Relaxed surfaces of Mn3In2F8 (C2/m)

Miller indices refer to the conventional cell with roughly a = 14.0 Å, b = 6.6 Å, c = 5.7 Å, beta = 109.4°. A slab's termination, or an adsorbate's site, needn't be the most stable one. Unless it was free, the lattice is the bulk crystal's, which may come from another functional.

A (13-2) slab (64 F, 16 In and 24 Mn atoms), relaxed in r2SCAN+rVV10+U:
104
Lattice="8.0124 0 0 -4.2025 17.2543 0 0 0 29.3362" pbc="T T F"
F 5.38 7.185 7.383
F 3.522 4.697 7.511
F 1.779 1.894 7.934
Mn 3.832 6.469 8.435
In -0.729 6.841 8.371
F 3.611 16.536 8.591
Mn 2.449 3.607 8.791
F 1.985 14.301 8.99
In 1.127 16.619 9.14
Mn 0.456 1.102 9.198
F 0.388 11.432 9.214
In 4.244 14.481 9.404
F 3.416 8.124 9.542
F -1.408 8.709 9.618
F 2.472 5.483 9.776
F 5.41 6.154 9.913
F 0.771 3.085 10.022
Mn 0.654 13.217 10.097
F 6.791 0.899 10.465
F 3.53 2.948 10.465
Mn -0.855 10.499 10.473
Mn 4.96 8.06 10.855
F 1.507 0.606 10.956
In 5.728 3.855 11.047
F 0.385 15.098 11.001
F -0.996 12.479 11.206
F 3.288 15.48 11.309
In 1.453 6.608 11.516
F 5.487 9.977 11.664
F 1.914 12.792 11.711
Mn 1.89 2.58 11.764
Mn 7.809 0.149 12.164
F 3.615 7.195 12.237
F 0.205 10.014 12.195
F -1.706 7.527 12.485
F 1.918 4.51 12.602
Mn 1.727 14.741 12.555
In 2.407 10.707 12.823
F 0.158 2.088 12.895
F 4.823 4.692 13.081
In -1.985 13.384 13.157
F 3.104 2.059 13.394
Mn -1.423 9.406 13.429
F 2.021 16.711 13.38
Mn 4.916 6.687 13.814
F 0.222 13.994 13.839
F -3.274 16.765 13.828
Mn 3.168 4.004 14.204
F 2.937 14.281 14.248
F -1.504 11.319 14.295
In -1.003 17.139 14.429
F 4.964 8.679 14.577
F 1.38 11.545 14.759
In -0.666 3.084 14.906
F -0.164 8.905 15.041
F 3.407 5.943 15.088
Mn 3.176 16.22 15.131
F 1.605 3.459 15.507
F 6.122 6.229 15.497
Mn 1.428 13.536 15.522
F 7.442 0.91 15.941
Mn -0.245 10.817 15.906
F 4.322 3.512 15.956
In 0.316 6.839 16.177
F 1.52 15.532 16.254
F 2.376 0.881 16.441
In 3.937 9.517 16.513
F -3.587 15.714 16.734
Mn 4.617 5.482 16.781
F 0.038 12.696 16.851
F -1.873 10.209 17.141
F 2.728 13.03 17.099
Mn 2.737 2.82 17.172
Mn 0.643 0.39 17.571
F 4.43 7.431 17.625
F 0.858 10.246 17.671
In -3.122 13.615 17.821
F 3.055 4.744 18.027
F -0.671 7.743 18.129
F 5.958 5.124 18.335
In 0.615 16.367 18.289
F 1.026 2.364 18.379
Mn 1.384 12.163 18.481
F 7.015 0.021 18.87
F 3.754 2.071 18.872
Mn -0.812 9.724 18.863
Mn 5.69 7.006 19.239
F -2.441 17.14 19.315
F 0.934 14.068 19.423
F 3.874 14.741 19.561
F -0.259 11.513 19.718
F 2.93 12.1 19.793
In 2.1 5.744 19.931
Mn 2.076 1.868 20.137
F -2.055 8.791 20.122
In 5.216 3.605 20.196
F 4.359 5.923 20.345
Mn 3.893 16.618 20.544
F 2.731 3.689 20.745
Mn 2.513 13.755 20.9
In -0.938 13.38 20.967
F 0.752 1.077 21.401
F 2.817 15.53 21.822
F 0.967 13.036 21.953
